Relaxed surfaces of Fe3Co2B3 (I-42m)

Miller indices refer to the conventional cell with roughly a = 5.3 Å, c = 9.8 Å. A slab's termination, or an adsorbate's site, needn't be the most stable one. Unless it was free, the lattice is the bulk crystal's, which may come from another functional.

A (001) slab (18 B, 12 Co and 18 Fe atoms, net moment 55.1 μB), relaxed in r2SCAN with the first 16 atoms held:
48
Lattice="5.33 0 0 0 5.33 0 0 0 27.9385" pbc="T T F"
B 2.665 0 12.014
B 0 2.665 12.014
Co 0.915 0.915 13.047
Co 4.415 4.415 13.047
Fe 3.578 1.752 13.06
Fe 1.752 3.578 13.06
Fe 2.665 0 14.486
B 4.697 0.633 14.472
B 2.032 2.032 14.5
Fe 0 2.665 14.486
B 3.298 3.298 14.5
B 0.633 4.697 14.472
Fe 0.913 0.913 15.912
Co 3.58 1.75 15.924
Co 1.75 3.58 15.924
Fe 4.417 4.417 15.912
B 2.665 0 7.521
B 0 2.665 7.521
Fe 4.346 0.984 8.119
Co 1.682 1.682 8.114
Co 3.648 3.648 8.114
Fe 0.984 4.346 8.119
B 0.62 0.62 9.519
B 3.292 2.038 9.494
B 2.038 3.292 9.494
B 4.71 4.71 9.519
Fe 2.665 0 9.615
Fe 0 2.665 9.615
Co 4.431 0.899 10.989
Fe 1.759 1.759 10.978
Fe 3.571 3.571 10.978
Co 0.899 4.431 10.989
B 2.665 0 16.96
B 0 2.665 16.96
Fe 4.427 0.903 17.998
Co 1.75 1.75 17.985
Co 3.58 3.58 17.985
Fe 0.903 4.427 17.998
Fe 2.665 0 19.422
Fe 0 2.665 19.422
B 0.63 0.63 19.491
B 3.29 2.04 19.461
B 2.04 3.29 19.461
B 4.7 4.7 19.491
Co 4.392 0.938 20.784
Fe 1.733 1.733 20.82
Fe 3.597 3.597 20.82
Co 0.938 4.392 20.784

A (001) slab (18 B, 12 Co and 18 Fe atoms, net moment 56 μB), relaxed in r2SCAN:
48
Lattice="5.33 0 0 0 5.33 0 0 0 28.972" pbc="T T F"
B 2.665 0 7.484
Fe 4.344 0.934 8.135
Fe 0.986 4.396 8.135
Co 1.767 1.678 8.151
Co 3.563 3.652 8.151
B 0.615 0.629 9.497
B 3.306 2.05 9.497
Fe 0 2.665 9.527
B 2.024 3.28 9.497
B 4.715 4.701 9.497
Fe 2.665 0 9.652
Co 4.455 0.935 10.984
Fe 1.751 1.763 10.97
Fe 3.579 3.567 10.97
Co 0.875 4.395 10.984
B 2.665 0 12.013
B 0 2.665 12.027
Co 0.921 0.91 13.044
Co 4.409 4.42 13.044
Fe 3.577 1.748 13.058
Fe 1.753 3.582 13.058
Fe 2.665 0 14.486
B 4.7 0.634 14.473
B 2.031 2.035 14.499
Fe 0 2.665 14.486
B 3.299 3.295 14.499
B 0.63 4.696 14.473
Fe 0.917 0.912 15.914
Co 3.575 1.744 15.928
Co 1.755 3.586 15.928
Fe 4.413 4.418 15.914
B 0 2.665 16.945
B 2.665 0 16.959
Fe 4.428 0.914 18.002
Co 1.73 1.79 17.988
Co 3.6 3.54 17.988
Fe 0.902 4.416 18.002
Fe 2.665 0 19.32
Fe 0 2.665 19.445
B 0.615 0.641 19.475
B 3.294 2.05 19.475
B 2.036 3.28 19.475
B 4.715 4.689 19.475
Co 4.343 0.898 20.821
Fe 1.731 1.679 20.837
Fe 3.599 3.651 20.837
Co 0.987 4.432 20.821
B 2.665 0 21.488

A (213) slab (36 B, 24 Co and 36 Fe atoms, net moment 115.2 μB), relaxed in r2SCAN with the first 35 atoms held:
96
Lattice="6.2167 0 0 2.2849 11.6972 0 0 0 25.246" pbc="T T F"
Fe 3.108 5.465 10.45
B 5.074 1.438 10.933
Co 5.395 9.839 10.962
B 3.719 11.129 11.146
B 1.955 2.396 11.179
Fe 7.048 5.875 11.215
Fe 3.883 3.301 11.259
Fe 4.602 7.185 11.313
Fe 3.108 9.108 11.416
Co 7.823 11.032 11.51
Co 3.11 0.643 11.624
Co 6.255 3.219 11.567
B 1.955 4.126 11.637
B 2.519 7.082 11.702
B 5.074 5.081 11.899
Fe 7.048 8.372 11.877
Fe 0.823 1.053 12.382
Co 3.11 5.428 12.893
B 5.074 8.724 12.864
Fe 4.763 1.464 13.146
B 1.434 6.718 13.078
B 1.955 9.682 13.11
Fe 2.317 2.774 13.245
Fe 3.883 10.587 13.19
Fe 7.04 4.697 13.347
Co 5.538 6.621 13.442
Co 6.255 10.505 13.499
B 6.451 2.671 13.633
Co 3.11 7.929 13.556
B 8.172 11.412 13.569
B 2.789 0.669 13.83
Fe 4.763 3.961 13.808
Fe 7.04 8.34 14.313
Co 0.825 1.017 14.825
B 2.789 4.313 14.796
B 6.034 8.272 7.264
B 3.44 10.297 7.35
B 6.523 11.24 7.295
Fe 3.018 2.935 7.412
Fe 5.371 6.271 7.376
Co 1.424 7.073 7.415
Fe 6.165 0.331 7.499
Fe 6.944 4.3 7.484
B 4.193 1.201 7.561
B 4.756 4.269 7.679
Co 3.791 8.248 7.695
Co 7.675 9.58 7.704
Co 2.322 0.34 7.842
B 1.188 2.137 8.047
Fe 3.082 5.513 8.049
Fe 5.402 9.87 8.348
Co 5.42 2.54 8.411
B 1.144 5.858 9.06
B 3.822 3.828 9.167
B 4.237 6.823 9.184
Fe 3.125 10.265 9.342
Fe 6.145 7.735 9.361
Fe 6.887 11.603 9.39
Fe 3.203 1.852 9.506
Co 1.608 3.766 9.572
Co 5.387 5.125 9.629
Co 2.324 7.643 9.673
B 4.245 8.55 9.684
B 4.801 11.498 9.777
Fe 0.785 1.132 9.947
B 7.364 9.507 9.953
B 5.373 2.34 15.035
B 5.893 5.243 15.08
Fe 1.617 6.149 15.112
Fe 4.775 8.71 15.125
Fe 2.314 10.063 15.16
Fe 4.689 0.295 15.253
Co 3.303 2.264 15.331
Co 0.885 3.545 15.408
Co 4 6.02 15.411
B 5.896 6.959 15.573
B 6.417 9.923 15.614
B 2.801 7.935 15.714
Fe 4.721 11.21 15.757
Fe 4.836 3.898 16.51
Co 7.078 8.262 16.695
B 2.788 11.63 16.798
Fe 5.549 1.697 16.981
Fe 2.493 4.239 17.089
B 5.417 9.557 17.142
Co 1.74 1.715 17.151
Fe 6.414 5.56 17.159
Co 3.259 9.429 17.2
B 3.669 0.854 17.286
Fe 4.741 7.548 17.33
Co 7.071 10.849 17.269
B 3.607 2.522 17.42
B 6.759 3.392 17.409
B 4.179 5.554 17.497
Fe 2.458 6.721 17.493
Fe 4.567 11.237 18.12

A (102) slab (36 B, 24 Co and 36 Fe atoms, net moment 117.7 μB), relaxed in r2SCAN:
96
Lattice="5.33 0 0 0 14.5399 0 0 0 24.0825" pbc="T T F"
B 3.399 4.098 6.994
B 1.98 11.349 7.066
Co 3.614 1.974 7.245
Fe 1.702 9.165 7.18
B 2.034 3.198 7.41
Fe 1.061 13.195 7.389
Fe 0.032 3.73 7.461
Co 4.323 5.894 7.473
Fe 5.294 11.004 7.459
B 3.279 10.43 7.637
B 2.721 0.03 7.694
Fe 1.045 1.381 7.652
B 2.7 7.333 7.719
Co 4.319 8.652 7.746
Fe 1.894 5.295 7.903
Co 3.445 12.525 8.013
B 4.78 2.135 8.825
Fe 4.447 0.007 8.882
Co 0.925 7.276 8.876
B 0.559 9.407 8.854
Fe 3.608 3.95 9.168
B 0.043 5.335 9.222
Co 1.685 11.204 9.201
Fe 2.674 1.719 9.342
Fe 2.622 8.995 9.349
B 5.258 12.587 9.271
Fe 3.601 6.72 9.527
Co 1.698 13.969 9.492
Co 0.916 3.35 9.721
Fe 4.393 10.61 9.726
B 0.637 1.227 9.752
B 4.69 8.481 9.759
B 3.295 0.177 10.688
Fe 1.759 5.36 10.68
B 2.02 7.482 10.735
Co 3.574 12.61 10.696
Co 4.435 2.005 10.973
Fe 0.883 9.267 11.003
B 2.668 3.362 11.11
B 2.652 10.638 11.142
Co 4.415 4.746 11.238
Fe 0.01 7.014 11.174
Fe 5.308 14.289 11.166
Fe 0.883 12.008 11.274
Fe 1.749 1.368 11.562
B 3.298 6.555 11.591
Co 3.577 8.668 11.571
B 2.016 13.794 11.555
Co 0.912 3.373 12.512
B 0.633 5.485 12.492
Fe 4.414 10.672 12.521
B 4.681 12.787 12.528
Fe 3.548 0.032 12.808
Co 1.75 7.294 12.845
B 5.317 1.403 12.94
Fe 2.675 5.027 12.908
Fe 2.643 12.291 12.917
B 0.003 8.679 12.973
Fe 3.548 2.773 13.08
Co 1.77 10.035 13.11
B 4.685 4.558 13.348
Fe 4.424 6.68 13.403
B 0.63 11.864 13.395
Co 0.909 13.97 13.386
B 2.025 3.559 14.324
B 3.302 10.814 14.331
Fe 1.728 1.431 14.357
Co 3.581 8.69 14.361
Fe 0.936 5.321 14.555
Co 4.363 12.612 14.591
Fe 5.287 3.045 14.734
Fe 0.009 10.321 14.741
B 2.593 13.993 14.811
Co 4.35 0.837 14.881
B 2.708 6.706 14.861
Fe 0.943 8.091 14.914
B 3.224 2.633 15.228
Co 3.59 4.765 15.207
Fe 1.782 12.034 15.201
B 2.115 9.906 15.258
Co 0.78 14.055 16.07
Fe 4.559 6.746 16.18
Co 1.654 3.388 16.336
B 0.614 1.61 16.445
B 0.035 4.708 16.364
Fe 3.71 10.66 16.431
B 0.056 12.011 16.389
Fe 2.629 1.037 16.623
Co 1.658 6.147 16.61
Fe 2.697 8.31 16.621
B 4.699 8.843 16.672
Fe 3.726 13.386 16.694
Co 0.949 10.066 16.838
Fe 4.367 2.876 16.902
B 4.645 0.692 17.017
B 0.734 7.943 17.089

A (112) slab (24 B, 16 Co and 24 Fe atoms, net moment 76.8 μB), relaxed in r2SCAN with the first 22 atoms held:
64
Lattice="6.2167 0 0 0 7.5378 0 0 0 25.5882" pbc="T T F"
B 3.081 0 10.95
Co 4.757 1.293 11.102
Co 4.757 6.244 11.102
Co 0.968 0 11.326
Fe 2.47 1.884 11.728
Fe 2.47 5.653 11.728
Fe 3.964 3.769 12.122
Fe 0.194 2.477 12.362
Fe 0.194 5.06 12.362
B 1.881 3.769 12.524
Fe 3.245 0 13.065
B 1.317 0.895 13.219
B 4.436 1.884 13.227
B 4.436 5.653 13.227
B 1.317 6.643 13.219
Co 5.617 0 13.384
B 0.796 3.769 13.947
Co 2.472 2.476 14.099
Co 2.472 5.062 14.099
Co 4.9 3.769 14.324
Fe 0.186 1.884 14.726
Fe 0.186 5.653 14.726
B 5.885 0.841 7.216
B 5.885 6.697 7.216
Fe 1.574 0 7.269
B 2.762 1.767 7.476
B 2.762 5.771 7.476
Co 3.949 0 7.565
B 5.563 3.769 7.925
Co 0.806 2.38 8.004
Co 0.806 5.158 8.004
Co 3.078 3.769 8.256
Fe 4.729 1.982 8.518
Fe 4.729 5.556 8.518
Fe 6.181 0 9.187
Fe 2.469 1.314 9.435
Fe 2.469 6.224 9.435
B 4.155 0 9.544
Fe 5.508 3.769 10.042
B 0.494 1.903 10.19
B 3.608 2.878 10.181
B 3.608 4.66 10.181
B 0.494 5.635 10.19
Co 1.677 3.769 10.39
Fe 1.688 0 15.108
Fe 4.137 1.292 15.404
Fe 4.137 6.246 15.404
B 5.802 0 15.542
Fe 0.987 3.769 16.036
B 2.179 1.878 16.202
B 2.179 5.66 16.202
B 5.269 2.87 16.269
Co 3.375 3.769 16.335
B 5.269 4.668 16.269
Co 0.248 1.322 17.031
Co 0.248 6.216 17.031
B 4.816 0 17.095
Co 2.669 0 17.266
Fe 4.12 1.859 17.827
Fe 4.12 5.679 17.827
Fe 1.847 2.569 18.24
Fe 5.769 3.769 18.151
Fe 1.847 4.969 18.24
B 3.592 3.769 18.521

A (101) slab (36 B, 24 Co and 36 Fe atoms, net moment 114.1 μB), relaxed in r2SCAN:
96
Lattice="5.33 0 0 0 11.233 0 0 0 28.2153" pbc="T T F"
B 5.251 1.151 7.485
Co 1.564 11.051 7.514
Co 4.53 5.429 7.612
B 0.591 9.271 7.627
B 3.34 3.763 7.691
Fe 0.035 3.263 7.958
Fe 2.593 9.022 8.11
Fe 4.435 10.675 8.139
Fe 1.822 5.167 8.221
B 4.606 8.593 8.439
Co 3.6 1.743 8.455
Co 0.863 7.337 8.503
B 2.051 3.116 8.628
Fe 3.569 6.902 9.116
Fe 0.992 1.386 9.159
B 2.683 11.229 9.32
B 0.038 5.616 9.475
Fe 0.905 9.87 9.734
Fe 3.635 4.225 9.754
B 4.739 2.487 10.009
B 2.039 8.086 9.994
Co 0.918 3.869 10.394
Co 3.555 9.479 10.387
Fe 2.683 2.229 10.611
Fe 5.301 7.843 10.599
Fe 4.418 0.472 10.722
Fe 1.742 6.103 10.757
B 3.276 7.512 11.143
B 0.638 1.902 11.155
Co 1.749 0.09 11.417
Co 4.412 5.722 11.437
B 2.66 4.351 11.748
B 5.316 9.969 11.759
Co 4.44 3.015 12.078
Co 1.748 8.639 12.053
B 3.3 1.203 12.373
B 0.632 6.829 12.38
Fe 1.757 2.603 12.82
Fe 4.414 8.225 12.811
Fe 0.005 0.914 12.934
Co 0.923 4.835 13.042
Fe 2.668 6.55 12.952
Co 3.585 10.448 13.054
B 2.037 0.597 13.48
B 4.698 6.22 13.485
Fe 3.578 4.443 13.791
Fe 0.92 10.058 13.795
B 0.007 3.088 14.113
B 2.672 8.704 14.102
Fe 3.585 1.734 14.421
Fe 0.913 7.348 14.424
B 2.033 5.572 14.731
B 4.702 11.194 14.735
Co 0.92 1.343 15.161
Co 3.588 6.956 15.174
Fe 0.003 5.241 15.264
Fe 2.67 10.878 15.282
Fe 1.749 3.567 15.405
Fe 4.422 9.188 15.396
B 3.297 4.962 15.835
B 0.635 10.588 15.842
Co 1.775 8.777 16.137
Co 4.413 3.153 16.162
B 2.651 1.822 16.456
B 5.325 7.441 16.467
Co 4.414 0.468 16.798
Co 1.747 6.069 16.778
B 0.611 4.279 17.073
B 3.303 9.889 17.06
Fe 1.753 0.086 17.493
Fe 4.407 5.689 17.459
Fe 2.636 3.948 17.616
Fe 0.018 9.563 17.604
Co 0.89 2.313 17.828
Co 3.583 7.923 17.821
B 4.704 3.705 18.221
B 2.074 9.304 18.207
Fe 3.57 1.921 18.481
Fe 0.97 7.566 18.462
B 2.703 6.176 18.74
B 0.018 0.562 18.895
Fe 0.904 4.889 19.1
Fe 3.657 10.406 19.056
B 4.716 8.675 19.587
Co 3.528 4.454 19.712
B 1.941 3.199 19.777
Co 0.935 10.048 19.76
Fe 4.487 6.625 19.994
Fe 1.77 1.117 20.076
Fe 5.258 2.769 20.105
Fe 2.7 8.529 20.257
B 0.675 8.029 20.524
B 3.256 2.521 20.589
Co 1.865 6.363 20.603
Co 4.229 0.741 20.702
B 2.586 10.641 20.73

A (103) slab (24 B, 16 Co and 24 Fe atoms, net moment 76.6 μB), relaxed in r2SCAN with the first 23 atoms held:
64
Lattice="5.33 0 0 -2.665 9.4002 0 0 0 25.4365" pbc="T T F"
B -0.633 3.355 10.937
Co 1.75 6.146 10.919
Fe 1.752 0.107 11.285
Fe -0.913 5.427 11.349
B 0 7.467 11.317
B 2.032 2.179 11.696
Co 1.75 8.789 11.715
Fe 0 1.634 12.017
Fe 0.913 3.874 12.309
B 3.298 1.103 12.362
B 2.665 5.201 12.718
Co -1.75 7.233 12.677
Co 3.58 3.168 12.76
Fe 0.913 6.527 13.127
B -2.032 9.298 13.075
Fe 0 8.767 13.419
Co 1.75 1.613 13.722
B 2.032 8.222 13.74
B 0 2.934 14.12
Fe -0.913 4.974 14.088
Fe 4.417 0.894 14.152
Co 1.75 4.255 14.518
B -0.633 7.046 14.5
Co 0.935 6.917 7.275
B 0.705 9.008 7.407
B 0.003 5.115 7.482
Fe -1.677 6.244 7.556
B -0.666 8.052 7.653
Fe 2.669 8.566 7.824
Co 4.315 1.285 8.189
Fe 1.883 0.613 8.516
Fe 1.68 4.575 8.506
B 2.682 2.651 8.725
Co -0.98 3.946 8.837
B 2.074 6.707 8.854
Fe -0.026 6.244 9.3
B 3.271 5.619 9.533
Fe 0.916 8.456 9.532
B 0.048 0.385 9.831
Co 0.91 2.346 9.852
Co -1.787 7.749 9.945
B 0.612 4.404 10.241
Fe 3.603 1.679 10.355
Fe 2.663 3.899 10.629
Fe 2.645 6.485 14.787
Fe -1.73 8.73 15.065
B 0.595 5.989 15.223
Co 3.585 2.686 15.5
B 2.714 0.621 15.588
Co 0.915 8.047 15.581
Fe 0.937 1.971 15.897
B 3.292 4.792 15.926
Fe -0.005 4.203 16.254
Co -1.014 6.515 16.471
B 2.082 3.715 16.606
B 2.68 7.76 16.711
Fe 4.567 0.393 16.877
Fe 1.732 5.832 16.914
Co -1.002 9.11 17.22
Fe 2.7 1.809 17.601
B -0.621 2.362 17.685
Fe 3.626 4.133 17.929
B 0.718 1.359 18.013
Co 1.014 3.379 18.202

A (114) slab (30 B, 20 Co and 30 Fe atoms, net moment 96.2 μB), relaxed in r2SCAN with the first 28 atoms held:
80
Lattice="7.5378 0 0 3.7689 9.0145 0 0 0 24.3089" pbc="T T F"
Co 2.476 4.856 10.185
Co 5.062 4.856 10.185
B 7.538 1.672 10.57
Co 7.538 8.06 10.556
Fe 7.538 3.77 10.883
B 2.874 0.908 11.038
B 4.664 0.908 11.038
Co 3.769 7.071 11.204
Fe 3.769 2.778 11.534
B 7.538 0.175 11.551
Fe 6.246 5.997 11.924
Fe 8.829 5.997 11.924
B 1.884 3.847 12.083
B 5.653 3.847 12.083
Fe 5.653 8.355 12.083
Fe 9.422 8.355 12.083
Co 1.293 1.705 12.252
Co 6.244 1.705 12.252
Co 3.769 4.908 12.623
B 7.538 7.535 12.637
Fe 3.769 0.618 12.95
B 2.874 6.771 13.105
B 4.664 6.771 13.105
Co 7.538 3.92 13.271
B 7.538 6.038 13.619
Fe 3.769 8.641 13.601
Fe 2.477 2.845 13.991
Fe 5.06 2.845 13.991
Co 7.538 4.483 7.234
B 7.538 6.578 7.386
Fe 3.769 8.903 7.639
Fe 2.378 3.236 7.837
Fe 5.16 3.236 7.837
Fe 5.636 5.756 7.864
Fe 9.44 5.756 7.864
B 1.829 1.145 8.164
B 5.709 1.145 8.164
Co 6.294 8.026 8.215
Co 8.781 8.026 8.215
B 3.769 4.801 8.269
Co 7.538 2.112 8.498
B 6.633 4.052 8.949
B 8.443 4.052 8.949
Fe 3.769 6.879 8.871
Co 3.769 1.173 8.981
B 3.769 3.331 9.381
Fe 7.538 5.922 9.52
Fe 1.299 0.118 9.9
Fe 6.238 0.118 9.9
Fe 1.904 2.488 10.025
Fe 5.634 2.488 10.025
B 5.656 6.997 10.011
B 9.419 6.997 10.011
B 1.877 0.709 14.124
B 5.661 0.709 14.124
Fe 5.656 5.198 14.122
Fe 9.42 5.198 14.122
Co 6.188 7.619 14.264
Co 8.887 7.619 14.264
Co 7.538 1.743 14.691
B 3.769 4.389 14.765
Fe 3.769 6.493 15.138
B 6.638 3.552 15.188
B 8.438 3.552 15.188
Co 3.769 0.89 15.286
Fe 7.538 5.419 15.624
B 3.769 2.931 15.799
B 5.761 6.501 16.002
B 9.314 6.501 16.002
Fe 5.094 8.622 16.123
Fe 9.982 8.622 16.123
Co 2.364 4.424 16.277
Co 5.174 4.424 16.277
Fe 1.909 1.935 16.374
Fe 5.629 1.935 16.374
Co 7.538 7.642 16.444
B 7.538 1.147 16.721
B 2.944 0.328 17.133
B 4.594 0.328 17.133
Fe 7.538 3.298 17.103

A (110) slab (18 B, 12 Co and 18 Fe atoms, net moment 58.6 μB), relaxed in r2SCAN with the first 19 atoms held:
48
Lattice="6.2167 0 0 -1.647 5.9946 0 0 0 25.0499" pbc="T T F"
B 4.262 1.49 10.442
Fe 1.453 3.631 10.839
Co -0.825 5.368 10.841
Fe 3.108 0 11.432
B 1.142 1.499 11.432
Fe -0.823 2.997 11.432
B 3.427 4.496 11.432
Fe 5.385 0.634 12.025
Co 3.107 2.371 12.023
B 0.33 4.488 12.421
Fe 1.615 0.393 13.316
B 3.697 0.795 13.316
B 4.782 2.219 13.316
Co 0.679 2.595 13.316
Fe 4.618 4.333 13.316
Co 2.247 4.652 13.316
B 0.33 4.488 14.211
Fe 5.385 0.634 14.608
Co 3.107 2.371 14.61
Fe 5.398 0.624 7.178
Co 3.138 2.347 7.305
Fe -0.773 3.085 7.493
Fe 1.39 5.923 7.493
B 1.129 1.486 7.725
B 3.436 4.513 7.725
Fe 1.516 3.583 8.328
Co -0.853 5.39 8.325
B 4.287 1.471 8.622
Fe 2.339 1.309 9.543
Co -0.036 1.717 9.549
Fe 3.927 3.392 9.543
B -0.221 3.797 9.516
B 0.85 5.202 9.516
Co 2.905 5.575 9.549
B 1.141 1.474 15.239
Fe -0.802 3.062 15.195
B 3.451 4.504 15.239
Fe 1.404 5.956 15.195
Fe 1.509 3.589 15.974
Co -0.891 5.418 16.008
B 4.23 1.515 16.094
Co -0.134 1.728 16.999
Co 2.868 5.666 16.999
Fe 2.353 1.269 17.059
Fe 3.97 3.389 17.059
B -0.191 3.811 17.16
B 0.844 5.169 17.16
B 4.247 1.502 17.827

A (105) slab (36 B, 24 Co and 36 Fe atoms, net moment 113.4 μB), relaxed in r2SCAN with the first 39 atoms held:
96
Lattice="5.33 0 0 -2.665 14.2126 0 0 0 26.3985" pbc="T T F"
Fe 4.417 3.932 10.974
Fe 0.913 9.657 11.081
B 0.633 13.705 11.115
B 0 5.938 11.345
Fe 0.913 2.22 11.61
B -2.032 12.384 11.576
Fe -0.913 7.944 11.716
Fe 0 11.795 11.809
Co 3.58 1.439 11.912
Co 1.75 7.155 11.996
B 2.032 11.197 12.016
B 2.665 3.44 12.272
B -0.633 9.895 12.528
Co -0.915 13.937 12.548
Co 3.58 5.44 12.632
Fe 2.665 9.297 12.736
Fe 1.752 13.148 12.828
Fe 0.913 4.66 12.935
B 0.633 8.708 12.969
B 0 0.941 13.199
B 3.298 7.387 13.43
Fe -1.752 11.435 13.464
Fe 4.417 2.947 13.57
Fe 0 6.798 13.663
Co 0.915 10.654 13.766
Co 1.75 2.158 13.85
B 2.032 6.2 13.87
B 0 12.655 14.126
B -0.633 4.898 14.383
Co -0.915 8.94 14.403
Co 3.58 0.443 14.486
Fe 2.665 4.3 14.59
Fe 1.752 8.151 14.682
B 0.633 3.711 14.823
Fe -1.752 13.875 14.789
B 2.665 10.157 15.053
B 3.298 2.389 15.284
Fe 3.578 6.438 15.318
Fe 1.752 12.163 15.424
Co 1.018 6.344 7.261
Fe 3.642 5.562 7.385
B 0.733 8.285 7.826
B -0.61 7.246 7.953
Fe 1.718 3.761 8.062
Fe 2.712 7.762 8.149
Co 4.403 3.018 8.372
B 2.094 5.713 8.761
Co 1.691 9.75 8.916
Co 0.898 1.144 9.004
Fe 0.003 5.165 9.029
B 2.644 13.533 8.979
Fe -0.753 9.008 9.132
B 3.289 4.499 9.217
Fe 3.629 0.431 9.258
B 0.629 3.159 9.672
B 0.023 10.954 9.698
Fe 0.94 7.273 9.795
Fe -0.981 12.857 9.865
Fe 2.652 2.591 9.958
Co 3.584 6.482 10.044
B 4.689 1.983 10.121
Co 1.683 12.144 10.082
B 2.727 8.508 10.351
B 2.052 0.648 10.635
Co 1.753 4.754 10.687
Co -1.758 10.431 10.764
Fe -0.001 0.09 10.958
Fe 0 1.796 15.455
Co 0.91 5.662 15.638
B 2.044 1.242 15.745
Co -0.932 11.308 15.728
B 0.058 7.589 16.05
B 2.042 14.119 16.25
Co 4.351 3.952 16.307
Fe -0.018 13.474 16.346
Co 0.919 9.622 16.361
Fe 1.681 3.233 16.542
Fe 3.602 8.832 16.607
B 2.691 5.144 16.7
B -2.06 12.919 16.709
Fe 3.633 1.385 17.181
B 0.618 11.593 17.178
Fe 1.905 7.095 17.267
B -0.041 2.537 17.398
Fe 2.654 10.94 17.387
Co 0.958 0.716 17.451
Co -0.983 6.351 17.486
B -0.584 10.405 17.657
Co 1.668 13.131 18.041
B 2.65 0.006 18.338
Fe 0.035 8.342 18.252
Fe -0.953 12.428 18.318
B 2.042 8.859 18.447
B 3.384 7.815 18.572
Fe 0.96 10.551 19.022
Co -1.659 9.758 19.147

A (111) slab (36 B, 24 Co and 36 Fe atoms, net moment 116.9 μB), relaxed in r2SCAN with the first 40 atoms held:
96
Lattice="7.5378 0 0 -3.7689 10.5819 0 0 0 24.8501" pbc="T T F"
Co -1.293 9.616 10.408
Co 1.293 9.616 10.408
Co 3.769 6.467 10.592
B 0 7.966 10.737
B 0 2.641 10.825
B -1.884 5.291 10.776
B 1.884 5.291 10.776
Fe 3.769 4.103 10.957
Fe 1.292 0.977 11.148
Fe 6.246 0.977 11.148
Fe 3.769 9.145 11.61
B 2.874 2.297 11.651
B 4.664 2.297 11.651
Co 0 6.046 11.696
Fe -1.884 7.601 11.656
Fe 1.884 7.601 11.656
Co -1.293 3.654 12.169
Co 1.293 3.654 12.169
Co 3.769 0.505 12.353
B 0 2.004 12.497
B -1.884 9.911 12.537
B 1.884 9.911 12.537
B 3.769 7.261 12.586
Fe 0 8.723 12.718
Fe 2.477 5.597 12.909
Fe 5.06 5.597 12.909
Fe 1.884 1.639 13.417
Fe 5.653 1.639 13.417
Fe 3.769 3.183 13.371
B -0.895 6.917 13.412
B 0.895 6.917 13.412
Co 0 0.084 13.457
Co -2.476 8.274 13.93
Co 2.476 8.274 13.93
Co 0 5.125 14.113
B 3.769 1.299 14.347
B 1.884 3.949 14.298
B 5.653 3.949 14.298
B 3.769 6.624 14.258
Fe 0 2.76 14.479
B 3.769 3.724 7.274
B -1.799 6.721 7.439
B 1.799 6.721 7.439
Co 0 7.759 7.352
Fe 0 5.459 7.52
Fe 2.43 2.245 7.74
Fe 5.108 2.245 7.74
B -0.846 3.548 7.985
B 0.846 3.548 7.985
Fe -1.998 8.971 7.982
Fe 1.998 8.971 7.982
Co 2.419 4.888 8.227
Co 5.119 4.888 8.227
Co 3.769 7.149 8.172
Fe 0 10.476 8.181
Co 0 1.87 8.914
B 1.813 0.635 8.976
B 5.725 0.635 8.976
B 3.769 3.351 8.987
B 0 8.615 9.073
Fe 3.769 10.074 9.302
Fe -1.328 6.908 9.449
Fe 1.328 6.908 9.449
Fe 0 4.552 9.814
B -2.886 8.239 9.82
B 2.886 8.239 9.82
Fe 1.891 3.061 9.885
Fe 5.647 3.061 9.885
Co 3.769 1.416 9.973
Fe -1.293 10.219 14.697
Fe 1.293 10.219 14.697
Fe -1.934 6.185 15.137
Fe 1.934 6.185 15.137
Fe 0 7.837 15.08
B 0.89 0.98 15.229
B 6.648 0.98 15.229
Co 3.769 4.55 15.409
Co 2.438 2.276 15.647
Co 5.1 2.276 15.647
Co 3.769 9.76 15.783
B 0 5.936 16.009
B -1.96 8.606 16.114
B 1.96 8.606 16.114
B 3.769 0.734 16.18
Fe 3.769 7.384 16.224
Fe -1.299 4.303 16.504
Fe 1.299 4.303 16.504
Fe 0 2.09 16.834
Co 0 9.312 16.831
Fe 1.836 0.147 16.979
Fe 5.702 0.147 16.979
B 2.925 5.636 17.016
B 4.613 5.636 17.016
Co -1.296 6.936 17.224
Co 1.296 6.936 17.224
B 0 5.452 17.673
